Relaxed structures from a DFT study of the aqueous cleavage of the Sn-O bond of Sn(OH)3-OGa(OH)2(H2O) (a cluster model of an oxide of In, Ga, Zn or Sn, such as IGZO or ITO) by H2O2 (keeping its O-O bond); 3 further explicit waters

They can include metastable forms and fragments. Learned potentials proposed many of the starting structures.

The reactants' complex (1 Ga, 15 H, 12 O and 1 Sn atoms, singlet), relaxed in B3LYP-D4 in a continuum of water:
29
pbc="F F F"
O -0.483 3.723 -1.785
Ga -0.583 1.905 -1.658
O -2.289 1.24 -1.339
O 0.215 0.851 -2.981
O 0.239 1.247 -0.051
Sn 0.417 -0.77 0.553
O -1.645 -0.969 -0.179
O 0.207 -2.777 0.812
O -0.274 -0.352 2.428
O -2.503 -1.809 2.317
O -1.92 -3.128 2.423
O 2.665 2.144 0.704
O 0.918 -1.147 -1.55
O 2.389 -0.551 0.99
H 0.376 4.015 -2.126
H -2.823 1.147 -2.142
H 2.943 -1.01 0.338
H 0.956 1.292 -3.424
H -2.03 -0.132 -0.62
H 0.998 -3.158 1.225
H -0.412 0.6 2.551
H -2.229 -1.241 0.569
H -1.14 -3.085 1.793
H -1.746 -1.205 2.582
H 2.702 2.595 1.561
H 0.525 -1.964 -1.903
H 0.68 -0.383 -2.204
H 2.782 1.182 0.908
H 1.066 1.74 0.208

The products' complex (1 Ga, 15 H, 12 O and 1 Sn atoms, singlet), relaxed in B3LYP-D4 in a continuum of water:
29
pbc="F F F"
O -0.224 -3.663 1.159
Ga 0.21 -2.162 0.223
O 1.509 -2.34 -1.052
O -1.39 -1.41 -0.529
O 0.87 -0.782 1.39
Sn 0.688 1.749 -1.2
O -0.222 2.682 0.386
O -1.121 0.897 -1.611
O 2.119 1.024 0.067
O 2.574 -0.265 -2.324
O 1.381 0.464 -2.705
O -3.021 -0.724 1.385
O -0.979 0.893 2.209
O 1.103 3.459 -2.158
H -0.987 -3.519 1.74
H 1.382 -3.12 -1.613
H -2.083 -1.229 0.189
H 1.587 3.277 -2.98
H -2.377 -0.102 1.805
H -1.839 1.416 -1.211
H 2.756 0.545 -0.5
H 2.191 -1.082 -1.891
H 0.146 -0.222 1.814
H -1.263 -0.507 -1.005
H -3.183 -1.415 2.046
H 0.371 3.325 0.808
H -0.919 1.278 3.096
H -0.732 1.622 1.563
H 1.452 -0.089 0.899

An intermediate (1 Ga, 15 H, 12 O and 1 Sn atoms, singlet), relaxed in B3LYP-D4 in a continuum of water:
29
pbc="F F F"
O -2.201 -1.605 -1.666
Ga -0.942 -2.193 -0.415
O -1.555 -3.274 0.933
O 0.555 -2.88 -1.265
O -0.41 -0.504 0.293
Sn 0.082 1.26 -0.764
O -0.72 2.254 0.808
O -1.855 0.916 -1.728
O 2.08 1.154 0.116
O 2.014 -0.73 -1.777
O 0.896 0.058 -2.256
O 2.142 0.564 2.656
O -0.572 0.519 2.821
O 0.377 2.971 -1.797
H -2.149 -2.075 -2.511
H -2.448 -3.023 1.211
H 0.986 -3.579 -0.75
H 0.883 2.794 -2.607
H 2.536 1.267 3.195
H -2.063 -0.095 -1.809
H 2.472 0.382 -0.36
H 1.566 -1.602 -1.552
H -0.54 -0.365 1.261
H -1.948 1.314 -2.61
H 2.119 0.94 1.109
H -0.476 3.193 0.803
H -1.274 0.472 3.487
H -0.741 1.325 2.267
H 1.187 0.541 2.907

An intermediate (1 Ga, 15 H, 12 O and 1 Sn atoms, singlet), relaxed in B3LYP-D4 in a continuum of water:
29
pbc="F F F"
O -2.362 0.615 0.907
Ga -1.061 -0.648 1.45
O 0.287 0.356 2.324
O -1.817 -2.03 2.381
O -0.198 -1.037 -0.137
Sn 0.262 0.294 -1.532
O 0.341 -0.925 -3.119
O 2.36 0.113 -0.953
O 0.659 1.913 -2.635
O -0.784 2.778 0.475
O 0.346 1.912 0.274
O 2.708 -0.477 1.53
O -0.487 -3.316 -1.511
O -1.908 0.744 -1.638
H -3.201 0.609 1.391
H 0.061 0.692 3.204
H -1.147 -2.584 2.81
H -2.117 1.624 -1.998
H 0.105 -1.83 -2.837
H 2.918 0.873 -1.192
H 0.717 2.706 -2.081
H -1.518 2.131 0.682
H 1.857 -0.175 1.95
H 2.536 -0.101 0.035
H 0.456 1.435 1.172
H -0.397 -2.536 -0.898
H 0.271 -3.883 -1.306
H 3.409 0.041 1.953
H -2.295 0.705 -0.701

An intermediate (1 Ga, 15 H, 12 O and 1 Sn atoms, singlet), relaxed in B3LYP-D4 in a continuum of water:
29
pbc="F F F"
O 0.523 -2.678 -0.935
Ga -0.856 -2.065 0.124
O -2.303 -1.289 -0.747
O -1.449 -3.129 1.491
O 0.009 -0.456 0.814
Sn 0.257 1.598 -0.943
O -0.043 2.632 0.769
O -1.898 1.221 -0.859
O 2.248 1.304 -0.633
O 1.315 -0.671 -2.461
O 0.085 0.072 -2.316
O 2.485 -0.356 1.464
O -1.281 1.008 2.495
O 0.119 3.183 -2.171
H 0.299 -3.488 -1.418
H -3.153 -1.552 -0.361
H -0.75 -3.711 1.825
H 0.162 2.907 -3.1
H 2.576 0.298 0.717
H -2.343 1.665 -0.118
H 2.531 0.678 -1.326
H 1.103 -1.488 -1.917
H -0.513 0.004 1.558
H -2.137 0.214 -0.801
H 3.019 -1.123 1.205
H 0.798 2.966 1.12
H -0.91 1.04 3.39
H -0.866 1.765 2
H 0.975 -0.55 1.136

An intermediate (1 Ga, 15 H, 12 O and 1 Sn atoms, singlet), relaxed in B3LYP-D4 in a continuum of water:
29
pbc="F F F"
O 2.929 0.051 -0.68
Ga 1.65 -1.288 -0.854
O 1.928 -2.301 -2.355
O 1.483 -2.215 0.759
O 0.008 -0.317 -0.916
Sn -0.616 1.602 -0.179
O -2.525 0.981 -0.587
O -0.501 0.76 1.733
O -0.046 2.41 -1.942
O 1.934 1.739 1.749
O 1.634 1.939 0.352
O -2.368 -1.651 -0.284
O -0.749 -1.739 1.793
O -1.032 3.386 0.686
H 3.368 0.271 -1.516
H 1.335 -3.067 -2.383
H 1.797 -3.131 0.723
H 0.175 -2.031 1.385
H -3.172 1.521 -0.107
H -1.068 1.234 2.363
H 0.128 1.71 -2.591
H 1.1 1.274 2.041
H 2.229 1.219 -0.116
H -3.001 -2.217 -0.748
H -2.668 -0.705 -0.383
H -1.434 -1.885 1.076
H -0.673 -0.695 1.84
H -1.09 4.086 0.017
H -0.752 -0.94 -0.877
